Relaxed crystal structures

Cs2AgAuS2 (Pmma), relaxed in r2SCAN+rVV10:
{"group": "Pmma", "cell": {"a": 6.509, "b": 6.937, "c": 8.545}, "sites": [["Cs", "2e", 0.25, 0, 0.6285], ["Cs", "2f", 0.25, 0.5, 0.119], ["Au", "2a", 0, 0, 0], ["Ag", "2d", 0, 0.5, 0.5], ["S", "2e", 0.25, 0, 0.194], ["S", "2f", 0.25, 0.5, 0.6998]]}

Cs2CuAuS2 (C2/m), relaxed in r2SCAN:
{"group": "C2/m", "cell": {"a": 8.82, "b": 7.09, "c": 6.329, "beta": 88.91}, "sites": [["Cs", "4i", 0.6332, 0, 0.2468], ["Au", "2a", 0, 0, 0], ["Cu", "2c", 0, 0, 0.5], ["S", "4i", 0.1782, 0, 0.2664]]}
